Relaxed surfaces of CaLa4O6 (C2/m)

Miller indices refer to the conventional cell with roughly a = 6.2 Å, b = 10.8 Å, c = 6.2 Å, beta = 109.5°. A slab's termination, or an adsorbate's site, needn't be the most stable one. Unless it was free, the lattice is the bulk crystal's, which may come from another functional.

A (131) slab (5 Ca, 20 La and 30 O atoms), relaxed in r2SCAN:
55
Lattice="8.0556 0 0 3.0478 9.5083 0 0 0 26.2351" pbc="T T F"
Ca 6.462 0.523 7.424
O 4.201 1.226 7.652
La 3.22 6.808 7.849
La 1.966 1.937 7.854
La 5.277 3.702 7.897
La 6.733 8.15 7.913
O 5.507 6.085 8.033
O 7.335 2.422 8.133
O 2.979 4.239 8.119
O 9.15 7.959 8.246
O 4.538 9.091 8.255
O 3.378 6.791 10.155
O 1.77 2.056 10.282
O 5.193 3.794 10.257
O 6.659 8.077 10.26
La 7.48 2.717 10.495
La 2.697 4.4 10.554
O 8.362 5.094 10.645
Ca 6.036 5.909 10.579
La 9.049 7.631 10.696
La 4.39 9.052 10.656
O 7.168 0.286 10.884
O 7.684 2.68 12.906
La 5.127 3.554 12.957
O 5.906 5.841 12.954
Ca 1.978 1.974 13.118
O 2.677 4.117 13.052
La 8.333 5.206 13.116
La 6.726 8.251 13.119
O 4.326 9.34 13.183
La 6.883 0.394 13.278
O 4.327 1.269 13.329
O 9.152 7.616 13.281
O 4.842 3.663 15.351
La 6.009 5.826 15.539
La 2.613 4.405 15.579
O 6.697 8.363 15.59
La 4.53 1.232 15.741
Ca 9.022 7.548 15.657
La 4.305 9.057 15.681
O 6.818 0.154 15.978
O 2.185 1.893 15.953
O 8.399 5.38 15.975
O 3.625 6.666 16.08
O 2.465 4.366 17.98
O 5.908 5.498 17.989
O 4.675 1.527 18.102
O 4.024 9.218 18.116
O 9.551 7.372 18.202
La 6.733 0.247 18.338
La 8.325 5.307 18.323
La 1.989 2.011 18.381
La 3.783 6.649 18.386
O 7.809 2.723 18.584
Ca 5.548 3.426 18.811

A (021) slab (6 Ca, 24 La and 36 O atoms), relaxed in r2SCAN with the first 24 atoms held:
66
Lattice="8.0556 0 0 -1.8146 12.2388 0 0 0 27.5593" pbc="T T F"
Ca 1.978 1.26 11.793
Ca 1.07 7.379 11.793
O 7.636 1.883 12.282
O 6.729 8.003 12.282
La 5.147 2.696 12.481
La 4.24 8.815 12.481
O 2.712 3.213 12.733
O 1.805 9.332 12.733
La 0.371 4.148 13.05
La -0.537 10.268 13.05
O 6.104 4.783 13.457
O 5.197 10.903 13.457
O 1.806 0.255 14.103
O 0.898 6.374 14.103
La 7.54 0.89 14.51
La 6.632 7.009 14.51
O 5.198 1.825 14.826
O 4.291 7.945 14.826
La 2.763 2.342 15.079
La 1.855 8.462 15.079
O 0.274 3.155 15.277
O -0.634 9.274 15.277
Ca 5.933 3.779 15.766
Ca 5.025 9.898 15.766
Ca 3.644 11.421 7.264
La 0.166 7.423 8.158
O 3.567 0.021 8.281
La 1.173 0.637 8.403
O 2.231 6.27 8.399
O 6.697 0.511 8.756
La 3.824 7.921 8.894
La 4.685 1.908 9.02
O 6.072 7.089 8.96
O 2.232 2.33 9.491
O 1.086 8.48 9.812
La 2.438 4.658 10.021
La 1.666 10.659 10.2
O 4.775 3.904 10.382
O 3.943 9.93 10.378
O -0.602 11.792 10.5
La 6.003 5.909 10.919
O 0.386 5.374 11.006
O 3.688 6.847 11.02
La 5.072 11.973 11.019
O 4.563 0.787 11.086
O 3.315 4.311 16.539
O 2.439 10.371 16.474
La 0.116 11.424 16.54
La 1 5.248 16.64
O 6.617 5.783 16.554
O 5.79 11.604 17.059
O 3.059 1.227 17.181
O 2.228 7.253 17.177
La 5.337 0.498 17.359
La 4.565 6.5 17.538
O 5.917 2.678 17.747
O 4.771 8.828 18.068
La 2.317 9.25 18.54
O 0.931 4.069 18.599
La 3.179 3.236 18.665
O 0.306 10.646 18.803
O 4.772 4.887 19.16
La 5.83 10.52 19.156
O 3.436 11.136 19.279
La 6.836 3.735 19.401
Ca 1.545 11.976 20.296

A (111) slab (3 Ca, 12 La and 18 O atoms), relaxed in r2SCAN with the first 11 atoms held:
33
Lattice="6.2406 0 0 2.2268 9.1425 0 0 0 25.0282" pbc="T T F"
O 6.945 3.024 11.253
La 5.722 5.225 11.341
La 1.539 0.676 11.359
O 4.838 7.574 11.552
Ca 2.701 6.638 12.514
O 8.037 8.74 12.463
O 3.605 4.536 12.565
O 6.803 5.702 13.477
La 1.635 3.458 13.669
La 5.919 8.051 13.688
O 2.47 1.109 13.775
La 5.67 5.372 7.412
La 2.08 0.365 7.742
O 6.964 3.633 8.102
O 5.455 7.636 8.077
Ca 5.42 2.402 9.162
O 0.358 0.451 9.334
O 4.64 4.581 9.304
O 3.275 1.098 9.619
La 2.356 4.147 9.562
La 6.975 8.2 9.798
O 1.488 6.105 10.544
O 3.914 7.171 14.484
La 4.666 5.076 15.23
O 6.14 3.036 15.41
La 3.045 9.129 15.466
O 2.816 3.683 15.694
O 7.002 8.695 15.724
Ca 3.994 1.732 15.866
O 2.451 0.5 16.926
O 6.187 5.64 16.951
La 1.094 3.769 17.286
La 5.971 7.904 17.617

A (130) slab (4 Ca, 16 La and 24 O atoms), relaxed in r2SCAN with the first 16 atoms held:
44
Lattice="6.146 0 0 2.8864 10.3516 0 0 0 27.7801" pbc="T T F"
O 6.93 8.213 12.125
O 5.968 4.87 12.298
O 4.954 1.111 12.368
La 4.035 3.402 12.972
Ca 3.073 0 13.051
La 4.997 6.949 13.13
O 4.079 9.241 13.734
O 3.064 5.482 13.803
O 2.102 2.138 13.977
La 6.146 0.928 14.561
La 7.108 4.415 14.619
O 5.006 3.204 15.203
O 5.916 6.453 15.446
O 6.93 10.212 15.377
Ca 4.035 5.342 16.129
La 4.997 8.745 16.05
O 2.436 2.016 8.14
La 0.75 0.562 8.33
La 1.562 4.113 8.448
O 5.91 2.736 9.01
O 6.858 6.023 9.511
O 7.92 9.982 9.489
La 6.108 8.274 9.7
La 3.888 1.692 9.919
Ca 4.938 5.106 10.173
O 1.973 0.004 10.319
O 2.973 3.969 10.405
O 4.165 7.229 10.88
La 1.931 5.933 11.62
La 2.884 9.383 11.551
La 2.977 1.962 16.233
O 0.979 0.384 16.648
O 2.386 4.156 17.051
O 3.149 7.607 17.279
La 7.232 6.123 17.787
La 8.037 9.92 17.946
O 6.193 8.322 18.136
O 5.081 5.323 18.318
O 3.621 1.463 18.468
La 3.66 3.819 19.236
La 4.181 7.403 19.38
O 2.564 5.777 19.602
O 3.344 9.5 19.6
Ca 1.934 0.719 19.782
